Relaxed crystal structures

Y9C (P63/mmc), relaxed in r2SCAN:
{"group": "P6_3/mmc", "cell": {"a": 10.908, "c": 6.023}, "sites": [["Y", "6h", 0.1018, 0.2036, 0.25], ["Y", "6h", 0.4457, 0.8914, 0.25], ["Y", "6h", 0.7747, 0.5494, 0.25], ["C", "2a", 0, 0, 0]]}

Y9C (P63/mmc), relaxed in r2SCAN:
{"group": "P6_3/mmc", "cell": {"a": 3.639, "c": 53.209}, "sites": [["C", "2a", 0, 0, 0], ["Y", "4f", "1/3", "2/3", 0.0252], ["Y", "4e", 0, 0, 0.086], ["Y", "4f", "1/3", "2/3", 0.1403], ["Y", "4e", 0, 0, 0.1958], ["Y", "2c", "1/3", "2/3", 0.25]]}

Y9C (R-3m), relaxed in r2SCAN:
{"group": "R-3m", "cell": {"a": 10.95, "c": 17.736}, "sites": [["C", "3a", 0, 0, 0], ["C", "3b", 0, 0, 0.5], ["Y", "18h", 0.106, 0.212, 0.08], ["Y", "18h", 0.4406, 0.8812, 0.0873], ["Y", "18h", 0.7768, 0.5536, 0.0858]]}

Y9C (R-3m), no spin, relaxed in r2SCAN:
{"group": "R-3m", "cell": {"a": 10.979, "c": 17.651}, "sites": [["C", "3a", 0, 0, 0], ["C", "3b", 0, 0, 0.5], ["Y", "18h", 0.1055, 0.211, 0.079], ["Y", "18h", 0.4403, 0.8806, 0.0861], ["Y", "18h", 0.7772, 0.5544, 0.0865]]}

Y9C (P63/mcm), relaxed in r2SCAN:
{"group": "P6_3/mcm", "cell": {"a": 6.33, "c": 17.837}, "sites": [["C", "2b", 0, 0, 0], ["Y", "12k", 0.3138, 0, 0.0803], ["Y", "2a", 0, 0, 0.25], ["Y", "4c", "1/3", "2/3", 0.25]]}

Y9C (Cmcm), relaxed in r2SCAN:
{"group": "Cmcm", "cell": {"a": 3.643, "b": 18.855, "c": 17.808}, "sites": [["C", "4a", 0, 0, 0], ["Y", "8f", 0, 0.1054, 0.0811], ["Y", "8f", 0, 0.4475, 0.0776], ["Y", "8f", 0, 0.7739, 0.0845], ["Y", "4c", 0, 0.888, 0.25], ["Y", "4c", 0, 0.2203, 0.25], ["Y", "4c", 0, 0.5541, 0.25]]}

Y9C (R-3m), relaxed in r2SCAN:
{"group": "R-3m", "cell": {"a": 3.631, "c": 160.33}, "sites": [["C", "6c", 0, 0, 0.6857], ["Y", "6c", 0, 0, 0.3441], ["Y", "6c", 0, 0, 0.0275], ["Y", "6c", 0, 0, 0.7144], ["Y", "6c", 0, 0, 0.0659], ["Y", "6c", 0, 0, 0.7507], ["Y", "6c", 0, 0, 0.1025], ["Y", "6c", 0, 0, 0.7874], ["Y", "6c", 0, 0, 0.1391], ["Y", "6c", 0, 0, 0.8242]]}

Y9C (P63/mcm), relaxed in r2SCAN:
{"group": "P6_3/mcm", "cell": {"a": 6.303, "c": 17.93}, "sites": [["C", "2b", 0, 0, 0], ["Y", "12k", 0.317, 0, 0.0807], ["Y", "6g", 0.6662, 0, 0.25]]}

Y9C (P21/m), relaxed in r2SCAN:
{"group": "P2_1/m", "cell": {"a": 6.313, "b": 3.641, "c": 26.65, "beta": 89.21}, "sites": [["C", "2e", 0.9274, 0.75, 0.0573], ["Y", "2e", 0.2278, 0.75, -0.0047], ["Y", "2e", 0.6177, 0.75, 0.1116], ["Y", "2e", 0.0848, 0.25, 0.1075], ["Y", "2e", 0.933, 0.75, 0.2265], ["Y", "2e", 0.4309, 0.25, 0.2235], ["Y", "2e", 0.5914, 0.75, 0.3342], ["Y", "2e", 0.094, 0.25, 0.3347], ["Y", "2e", 0.9197, 0.75, 0.4453], ["Y", "2e", 0.4198, 0.25, 0.4451]]}

Y9C (C2221), relaxed in r2SCAN:
{"group": "C222_1", "cell": {"a": 10.896, "b": 18.926, "c": 5.963}, "sites": [["C", "4a", 0.1654, 0, 0], ["Y", "4b", 0, 0.949, 0.25], ["Y", "4b", 0, 0.2782, 0.25], ["Y", "4b", 0, 0.6126, 0.25], ["Y", "8c", 0.3244, 0.9475, 0.2389], ["Y", "8c", 0.3346, 0.2755, 0.2361], ["Y", "8c", 0.1678, 0.1076, 0.2273]]}
